Relaxed structures from a DFT study of the aqueous equilibrium [Zr(C2H3O2)(OH)3(H2O)2] + C2H4O2 ⇌ [Zr(C2H3O2)2(OH)2(H2O)] + 2 H2O; ligand, in any protonation state: acetate

They can include metastable forms and fragments. Learned potentials proposed many of the starting structures.

A dissolved species (4 C, 12 H, 8 O and 1 Zr atoms, singlet), relaxed in B3LYP-D4 in a continuum of water:
25
pbc="F F F"
Zr -0.169 0.337 1.268
O -0.402 1.785 -0.241
C 0.234 2.319 -1.24
C -0.505 3.399 -1.981
O 1.379 1.964 -1.571
H -0.767 4.206 -1.279
H -1.45 2.988 -2.371
H 0.097 3.8 -2.805
O -0.693 -1.283 -0.039
C -0.4 -2.522 -0.252
C -0.934 -3.125 -1.523
O 0.289 -3.193 0.546
H -0.513 -2.578 -2.382
H -0.679 -4.189 -1.599
H -2.027 -2.995 -1.558
O 0.796 1.433 2.59
O -2.012 0.412 2.008
O 0.6 -1.432 2.42
O 1.898 0.066 0.187
H 1.592 1.435 3.135
H -2.339 0.864 2.798
H 1.466 -1.372 2.852
H 0.601 -2.239 1.811
H 1.879 0.724 -0.567
H 2.059 -0.805 -0.208

A dissolved species (4 C, 10 H, 7 O and 1 Zr atoms, singlet), relaxed in B3LYP-D4 in a continuum of water:
22
pbc="F F F"
Zr 0.676 0.215 0.265
O -0.147 2.167 1.124
C -1.294 1.657 1.34
C -2.418 2.452 1.915
O -1.444 0.432 1.009
H -3.075 1.812 2.519
H -3.009 2.852 1.074
H -2.037 3.296 2.505
O -0.224 -1.786 -0.374
C 0.819 -2.133 -1.02
C 0.927 -3.473 -1.67
O 1.777 -1.292 -1.056
H -0.063 -3.835 -1.977
H 1.336 -4.176 -0.924
H 1.617 -3.437 -2.523
O -0.378 0.904 -1.695
O 2.191 1.382 -0.313
O 1.33 -0.517 1.973
H 2.204 2.332 -0.121
H -1.118 0.385 -2.052
H 2.158 -0.394 2.457
H 0.172 1.157 -2.454

A dissolved species (4 C, 14 H, 9 O and 1 Zr atoms, singlet), relaxed in B3LYP-D4 in a continuum of water:
28
pbc="F F F"
Zr 0.627 -0.115 -0.796
O -1.505 0.023 -1.208
C -2.595 -0.664 -1.218
C -3.787 -0.001 -1.859
O -2.686 -1.811 -0.726
H -4.008 0.936 -1.324
H -3.537 0.269 -2.897
H -4.667 -0.654 -1.844
O 0.525 0.819 1.136
C 1.025 0.725 2.322
C 0.43 1.632 3.368
O 1.949 -0.068 2.603
H -0.643 1.403 3.471
H 0.509 2.678 3.033
H 0.93 1.509 4.336
O 0.492 1.593 -1.906
O 1.104 -1.372 -2.268
O -0.356 -1.839 0.378
O 2.231 -1.383 0.354
O 2.724 0.953 -0.883
H 3.129 -1.388 -0.011
H -0.393 1.788 -2.247
H 0.152 -2.664 0.4
H 2.602 1.855 -1.226
H 1.499 -2.253 -2.204
H 3.236 1.037 -0.062
H 2.286 -0.972 1.269
H -1.271 -2.036 0.01

A dissolved species (4 C, 12 H, 8 O and 1 Zr atoms, singlet), relaxed in B3LYP-D4 in a continuum of water:
25
pbc="F F F"
Zr -0.08 0.302 1.649
O -1.424 0.06 -0.027
C -1.89 -0.873 -0.784
C -2.521 -0.436 -2.078
O -1.82 -2.084 -0.475
H -2.974 -1.283 -2.608
H -3.278 0.337 -1.879
H -1.744 0.022 -2.712
O 1.406 -0.039 0.121
C 1.953 0.57 -0.873
C 2.722 -0.286 -1.843
O 1.857 1.808 -1.036
H 3.187 0.319 -2.63
H 2.035 -1.02 -2.293
H 3.493 -0.852 -1.298
O -1.492 1.166 2.738
O 1.224 -0.092 3.088
O 0.488 2.379 1.071
O -0.637 -1.851 1.802
H -0.179 3.082 1.031
H 0.012 -2.518 2.074
H 1.886 -0.781 3.233
H -2.145 1.862 2.586
H 1.009 2.361 0.2
H -1.088 -2.15 0.943

A dissolved species with 12 outer waters (4 C, 34 H, 19 O and 1 Zr atoms, singlet), relaxed in B3LYP-D4 in a continuum of water:
58
pbc="F F F"
Zr 1.688 0.505 0.369
O 0.49 2.19 1.378
C -0.42 1.399 1.791
C -1.609 1.882 2.549
O -0.275 0.167 1.491
H -1.916 1.134 3.291
H -2.434 2.003 1.828
H -1.407 2.851 3.021
O 1.332 -1.76 0.052
C 2.275 -1.865 -0.802
C 2.547 -3.159 -1.496
O 2.939 -0.811 -1.052
H 1.769 -3.299 -2.265
H 2.466 -3.994 -0.786
H 3.531 -3.15 -1.98
O 0.19 0.615 -1.333
O 2.74 2.004 -0.434
O 2.758 0.025 1.941
H 2.333 2.84 -0.763
H -0.4 -0.158 -1.563
H 2.655 -0.779 2.507
H 0.508 1.03 -2.185
O -3.549 0.069 -0.609
H -2.899 -0.501 -1.081
H -3.142 0.961 -0.663
O -0.391 -1.856 3.406
H -0.406 -1.108 2.771
H -1.053 -2.481 3.036
O -3.882 -0.98 1.866
H -4.838 -1.096 1.971
H -3.768 -0.569 0.968
O -0.57 4.48 0.124
H -1.213 3.88 -0.316
H -0.124 3.871 0.747
O -2.025 2.412 -1.067
H -2.242 2.63 -1.986
H -1.225 1.845 -1.128
O 1.522 4.167 -1.695
H 1.211 3.544 -2.381
H 0.741 4.341 -1.119
O 3.735 1.383 -2.906
H 3.484 1.6 -1.97
H 3.826 0.417 -2.889
O -1.526 -1.372 -1.846
H -1.33 -2.184 -1.298
H -1.617 -1.676 -2.762
O -0.855 -3.399 -0.23
H -0.03 -2.922 0.008
H -1.416 -3.374 0.58
O -2.399 -3.231 2.056
H -3.018 -2.455 1.984
H -2.937 -3.98 2.353
O 2.301 -2.253 3.433
H 1.31 -2.226 3.419
H 2.539 -3.017 2.887
O 1.125 1.93 -3.442
H 0.808 1.775 -4.344
H 2.091 1.703 -3.437

A dissolved species with 12 outer waters (4 C, 34 H, 19 O and 1 Zr atoms, singlet), relaxed in B3LYP-D4 in a continuum of water:
58
pbc="F F F"
Zr -0.735 -1.396 0.312
O -2.165 0.288 0.883
C -3.199 -0.448 0.742
C -4.568 0.079 1.001
O -2.985 -1.641 0.353
H -5.305 -0.732 1.031
H -4.823 0.776 0.186
H -4.574 0.65 1.941
O -0.98 -3.561 -0.376
C 0.24 -3.681 -0.705
C 0.803 -4.945 -1.26
O 0.976 -2.644 -0.546
H 0.069 -5.758 -1.212
H 1.714 -5.214 -0.706
H 1.094 -4.767 -2.307
O -1.109 -0.836 -1.83
O 0.653 0.074 0.407
O -0.465 -2.02 2.195
H 0.39 0.991 0.152
H -2.004 -0.455 -2.077
H 0.095 -1.471 2.777
H -0.44 -0.205 -2.224
O -3.378 0.388 -2.421
H -3.068 1.321 -2.281
H -3.611 0.335 -3.36
O 1.3 0.145 3.045
H 1.187 0.176 2.059
H 2.25 0.032 3.199
O 2.803 0.233 -1.249
H 2.096 0.093 -0.567
H 3.204 -0.656 -1.384
O -1.67 2.842 1.83
H -1.076 2.709 2.607
H -1.984 1.942 1.597
O 0.054 2.405 3.958
H 0.572 1.614 3.667
H 0.705 3.119 4.03
O 0.602 1.011 -2.754
H 1.468 0.716 -2.389
H 0.301 1.675 -2.106
O -2.432 2.895 -1.924
H -1.567 2.85 -1.451
H -2.253 3.397 -2.733
O 3.542 -2.422 -1.514
H 4.176 -2.743 -0.855
H 2.655 -2.617 -1.135
O -0.124 2.638 -0.404
H -0.624 2.836 0.429
H 0.634 3.274 -0.438
O 2.048 4.282 -0.512
H 2.83 3.679 -0.61
H 2.062 4.844 -1.302
O 0.533 -4.59 2.53
H 0.18 -3.677 2.406
H 1.428 -4.458 2.875
O 4.134 2.534 -0.754
H 3.711 1.648 -0.902
H 4.63 2.443 0.074

A dissolved species with 12 outer waters (4 C, 36 H, 20 O and 1 Zr atoms, singlet), relaxed in B3LYP-D4 in a continuum of water:
61
pbc="F F F"
Zr -0.854 0.917 0.253
O -1.297 2.59 -0.956
C -0.8 3.354 -1.875
C -1.539 4.639 -2.134
O 0.225 3.047 -2.517
H -1.569 5.23 -1.205
H -2.581 4.407 -2.406
H -1.063 5.219 -2.932
O -1.264 -0.576 -1.318
C -1.163 -1.844 -1.511
C -2.087 -2.457 -2.524
O -0.335 -2.549 -0.881
H -2.093 -1.851 -3.443
H -1.804 -3.492 -2.748
H -3.109 -2.437 -2.111
O -0.091 1.91 1.784
O -2.703 0.606 0.916
O 0.111 -0.847 1.108
O 1.161 1.109 -0.872
H 0.742 1.759 2.301
H -3.161 1.089 1.647
H 0.944 -0.937 1.665
H 0.094 -1.606 0.469
H 1.026 1.736 -1.625
H 1.531 0.251 -1.228
O 2.273 1.424 3.062
H 2.243 0.447 3.107
H 2.804 1.587 2.244
O 2.262 -1.344 2.503
H 2.946 -1.396 1.795
H 1.993 -2.272 2.717
O 1.668 -1.017 -4.304
H 0.896 -0.403 -4.206
H 2.326 -0.519 -4.813
O -3.361 -2.082 1.346
H -3.061 -1.158 1.187
H -2.55 -2.622 1.409
O -3.904 2.069 2.914
H -3.138 2.678 3.073
H -3.999 1.562 3.734
O 3.983 -1.134 0.356
H 3.428 -1.266 -0.45
H 4.806 -1.623 0.201
O 2.135 -1.258 -1.65
H 2.08 -1.227 -2.641
H 1.41 -1.851 -1.373
O 1.198 -3.809 3.019
H 1.747 -4.575 2.791
H 0.402 -3.883 2.44
O -1.082 -3.917 1.419
H -0.831 -3.654 0.509
H -1.445 -4.812 1.338
O -1.697 3.672 3.065
H -1.334 3.82 3.951
H -1.061 3.049 2.622
O -0.507 0.598 -3.856
H -0.874 0.229 -3.028
H -0.172 1.472 -3.579
O 3.532 1.632 0.61
H 3.86 0.708 0.542
H 2.702 1.606 0.088

A dissolved species with 12 outer waters (4 C, 36 H, 20 O and 1 Zr atoms, singlet), relaxed in B3LYP-D4 in a continuum of water:
61
pbc="F F F"
Zr -0.463 -0.007 -0.712
O -0.155 1.643 -1.978
C 0.405 1.95 -3.109
C 0.121 3.337 -3.618
O 1.134 1.157 -3.731
H 0.499 4.067 -2.886
H -0.968 3.484 -3.693
H 0.594 3.509 -4.593
O -1.249 -1.183 -2.325
C -1.208 -2.392 -2.776
C -1.68 -2.591 -4.19
O -0.798 -3.35 -2.085
H -1.026 -2.016 -4.866
H -1.664 -3.651 -4.472
H -2.697 -2.185 -4.298
O 0.614 0.562 0.912
O -2.226 0.638 -0.07
O -0.324 -2.022 0.159
O 1.559 -0.534 -1.72
H 1.55 0.313 1.091
H -2.378 1.577 0.215
H 0.555 -2.26 0.587
H -0.496 -2.697 -0.556
H 1.527 -0.141 -2.631
H 1.815 -1.496 -1.773
O -3.226 -3.155 1.885
H -4.083 -3.414 2.255
H -3.154 -2.189 2.076
O -2.438 3.178 0.917
H -2.826 2.911 1.783
H -1.475 3.282 1.082
O 2.01 -2.659 1.214
H 1.706 -2.835 2.138
H 2.519 -1.818 1.273
O 0.939 -2.789 3.733
H 0.458 -1.931 3.624
H 0.244 -3.459 3.815
O -2.901 -0.436 2.367
H -2.704 -0.113 1.452
H -2.012 -0.454 2.793
O 3.691 1.155 -0.892
H 2.987 0.58 -1.258
H 3.258 2.036 -0.784
O 2.118 -3.165 -1.631
H 2.161 -3.215 -0.655
H 1.216 -3.466 -1.847
O 0.368 3.218 1.219
H 0.467 2.227 1.182
H 0.64 3.472 2.114
O 2.423 3.602 -0.614
H 1.706 3.548 0.062
H 3.006 4.313 -0.308
O 3.245 -0.185 1.393
H 3.689 0.153 2.184
H 3.578 0.35 0.624
O -0.301 -0.369 3.288
H -0.132 0.306 3.962
H 0.038 0.013 2.434
O -3.639 2.118 3.201
H -3.194 2.298 4.042
H -3.421 1.177 2.993

A dissolved species with 12 outer waters (4 C, 38 H, 21 O and 1 Zr atoms, singlet), relaxed in B3LYP-D4 in a continuum of water:
64
pbc="F F F"
Zr 0.269 1.104 -0.675
O -1.763 1.284 -1.536
C -2.964 0.861 -1.385
C -3.986 1.384 -2.361
O -3.299 0.057 -0.48
H -4.036 2.481 -2.278
H -3.661 1.15 -3.387
H -4.977 0.952 -2.174
O -0.488 1.932 1.154
C -0.544 1.642 2.405
C -1.817 1.979 3.13
O 0.406 1.076 2.997
H -2.553 1.193 2.889
H -2.224 2.935 2.772
H -1.666 2 4.216
O 0.293 2.791 -1.863
O 0.949 -0.234 -2.005
O -0.908 -0.68 0.186
O 1.57 -0.134 0.839
O 2.288 2.157 -0.34
H 2.543 -0.12 0.711
H -0.544 2.939 -2.326
H -0.656 -1.508 -0.317
H 2.535 2.864 -0.985
H 0.788 -1.19 -1.866
H 3.077 1.555 -0.258
H 1.375 0.211 1.743
H -1.885 -0.523 0.033
O -0.863 -2.252 2.487
H -0.651 -1.815 3.346
H -0.838 -1.545 1.804
O -3.263 -3.467 1.996
H -2.397 -3.047 2.226
H -3.089 -4.42 2.005
O -2.261 -3.829 -2.242
H -2.376 -4.788 -2.167
H -2.939 -3.437 -1.629
O 4.113 0.231 -0.145
H 5.039 0.355 0.109
H 4.093 0.003 -1.118
O -4.037 -2.666 -0.541
H -3.763 -2.94 0.367
H -3.87 -1.701 -0.574
O 3.608 -0.215 -2.729
H 3.782 0.636 -3.195
H 2.637 -0.208 -2.542
O 0.015 -2.782 -1.167
H 0.315 -3.332 -0.404
H -0.761 -3.248 -1.567
O 4.059 2.219 -4.004
H 4.989 2.487 -3.946
H 3.567 2.888 -3.471
O -0.265 -0.865 4.797
H 0.027 -0.078 4.278
H 0.532 -1.183 5.246
O 0.709 -4.078 1.173
H 1.644 -3.966 1.401
H 0.223 -3.44 1.753
O 2.572 3.897 -2.413
H 2.603 4.861 -2.331
H 1.607 3.627 -2.361
O 2.626 2.894 2.44
H 2.524 2.774 1.476
H 1.97 2.271 2.804

A dissolved species with 12 outer waters (4 C, 38 H, 21 O and 1 Zr atoms, singlet), relaxed in B3LYP-D4 in a continuum of water:
64
pbc="F F F"
Zr -0.102 0.85 0.2
O -2.276 1.133 0.108
C -3.404 0.527 0.181
C -4.629 1.358 -0.104
O -3.512 -0.692 0.463
H -4.592 2.291 0.478
H -4.62 1.636 -1.17
H -5.549 0.805 0.121
O -0.273 1.813 2.138
C 0.403 1.94 3.223
C -0.01 3.055 4.147
O 1.364 1.188 3.51
H -1.086 2.974 4.365
H 0.147 4.017 3.632
H 0.568 3.038 5.079
O -0.345 2.256 -1.274
O 0.43 -0.474 -1.259
O -1.035 -0.926 1.245
O 1.514 -0.313 1.336
O 1.786 2.113 0.19
H 2.375 -0.474 0.879
H -1.144 2.192 -1.837
H -0.594 -1.812 1.307
H 1.933 2.743 -0.553
H 0.799 -1.364 -1.072
H 2.681 1.874 0.564
H 1.67 0.151 2.201
H -1.989 -1.059 0.994
O 3.69 -1.032 -0.183
H 3.517 -0.495 -0.992
H 3.158 -1.844 -0.339
O -3.491 -3.123 -0.961
H -3.037 -3.013 -1.832
H -3.489 -2.238 -0.544
O -2.047 -4.884 0.497
H -2.631 -5.233 1.187
H -2.605 -4.24 -0.019
O 1.705 -2.919 -0.691
H 1.146 -3.215 0.07
H 1.715 -3.656 -1.319
O 4.235 1.556 1.096
H 4.223 1.637 2.081
H 4.319 0.604 0.907
O -2.437 1.793 -3.161
H -2.327 2.357 -3.941
H -1.949 0.962 -3.379
O 2.775 0.375 -2.432
H 1.879 0.15 -2.079
H 2.859 1.329 -2.279
O -2.256 -2.924 -3.413
H -1.582 -3.615 -3.501
H -1.759 -2.071 -3.484
O -0.965 -0.519 -3.512
H -0.405 -0.496 -2.681
H -0.339 -0.449 -4.249
O 3.979 1.964 3.806
H 3.028 1.711 3.855
H 4.435 1.343 4.394
O 1.654 3.78 -1.993
H 0.812 3.243 -1.898
H 2.071 3.468 -2.81
O 0.018 -3.414 1.367
H 0.337 -3.722 2.228
H -0.741 -4.011 1.114

A dissolved species with 12 outer waters (4 C, 38 H, 21 O and 1 Zr atoms, singlet), relaxed in B3LYP-D4 in a continuum of water:
64
pbc="F F F"
Zr 0.267 0.693 -0.419
O -0.273 2.109 -1.975
C -0.08 2.366 -3.223
C -1.035 3.345 -3.852
O 0.841 1.845 -3.89
H -1.023 4.285 -3.28
H -2.056 2.936 -3.788
H -0.777 3.54 -4.9
O -0.413 -0.84 -1.802
C -0.004 -1.967 -2.277
C -0.834 -2.577 -3.373
O 1.027 -2.535 -1.852
H -0.932 -1.856 -4.199
H -0.392 -3.511 -3.739
H -1.847 -2.769 -2.988
O 1.496 1.844 0.653
O -1.444 1.63 0.308
O 1.688 -1.002 0.211
O 2.045 0.671 -1.948
H 2.447 1.944 0.437
H -1.661 2.391 -0.252
H 2.631 -0.832 0.475
H 1.653 -1.703 -0.491
H 1.702 1.058 -2.817
H 2.38 -0.217 -2.149
O -0.657 -0.669 1.158
H -1.248 -0.36 1.915
H 0.041 -1.226 1.541
O -2.086 0.046 3.25
H -3.059 -0.03 3.087
H -1.892 1.017 3.254
O 4.14 1.841 -0.435
H 4.331 1.016 0.064
H 3.558 1.532 -1.158
O -2.622 -2.385 0.029
H -1.835 -1.935 0.399
H -2.963 -2.924 0.759
O 1.453 1.536 3.362
H 1.451 1.571 2.372
H 1.052 0.671 3.611
O 0.32 -0.821 4.333
H -0.611 -0.683 4.053
H 0.599 -1.631 3.879
O 4.057 0.66 3.518
H 4.112 0.054 4.273
H 3.131 1.015 3.54
O -3.752 0.178 -0.031
H -2.923 0.695 0.143
H -3.452 -0.759 -0.031
O -1.23 2.609 2.859
H -1.265 2.329 1.909
H -0.309 2.424 3.131
O -2.951 0.158 -2.797
H -3.387 0.252 -1.926
H -2.06 -0.163 -2.557
O -4.729 0.057 2.534
H -4.491 0.117 1.574
H -5.231 -0.768 2.619
O 4.187 -0.486 1.075
H 4.843 -1.198 1.059
H 4.173 -0.138 2.008
O 1.829 -5.03 -2.722
H 2.531 -5.285 -2.106
H 1.539 -4.139 -2.414

A dissolved species with 12 outer waters (4 C, 38 H, 21 O and 1 Zr atoms, singlet), relaxed in B3LYP-D4 in a continuum of water:
64
pbc="F F F"
Zr -0.31 -0.411 0.401
O 0.101 1.135 -1.16
C 0.733 1.235 -2.275
C 0.524 2.499 -3.067
O 1.503 0.337 -2.695
H 0.85 3.36 -2.463
H -0.549 2.63 -3.269
H 1.085 2.474 -4.008
O -0.733 -2.151 -0.836
C -0.395 -3.387 -0.908
C -0.648 -4.084 -2.218
O 0.138 -3.994 0.053
H 0.01 -3.639 -2.982
H -0.447 -5.16 -2.146
H -1.686 -3.911 -2.539
O 0.271 0.863 1.862
O -2.159 0.369 -0.015
O 0.642 -2.008 1.766
O 1.76 -0.765 -0.354
H -0.417 1.489 2.159
H -2.348 0.82 -0.869
H 1.576 -1.908 2.082
H 0.573 -2.866 1.267
H 1.843 -0.486 -1.305
H 2.358 -1.554 -0.202
O -1.817 -1.382 1.851
H -2.747 -1.053 1.955
H -1.494 -1.726 2.696
O 4.325 0.623 2.665
H 4.448 0.994 3.552
H 3.698 1.245 2.208
O 3.184 -1.82 2.675
H 3.366 -2.253 3.523
H 3.604 -0.918 2.726
O 3.537 -2.688 0.079
H 3.554 -2.554 1.052
H 3.23 -3.614 -0.06
O -2.964 1.583 -2.395
H -2.862 2.559 -2.275
H -3.919 1.437 -2.461
O 2.529 -5.23 -0.42
H 2.718 -5.888 0.266
H 1.602 -4.941 -0.252
O -2.171 2.428 1.876
H -2.285 1.714 1.205
H -2.987 2.395 2.418
O -2.473 4.256 -1.967
H -3.21 4.716 -1.539
H -1.799 4.122 -1.25
O 2.85 0.4 -5.095
H 2.373 0.424 -4.232
H 3.658 0.911 -4.941
O -4.257 -0.307 1.549
H -4.42 0.457 2.142
H -3.659 0.042 0.841
O -0.613 3.67 -0.061
H -0.34 2.797 -0.415
H -1.167 3.437 0.714
O 2.556 2.185 1.325
H 1.685 1.745 1.52
H 2.464 3.091 1.655
O -4.574 1.954 3.255
H -5.352 2.52 3.127
H -4.543 1.781 4.209
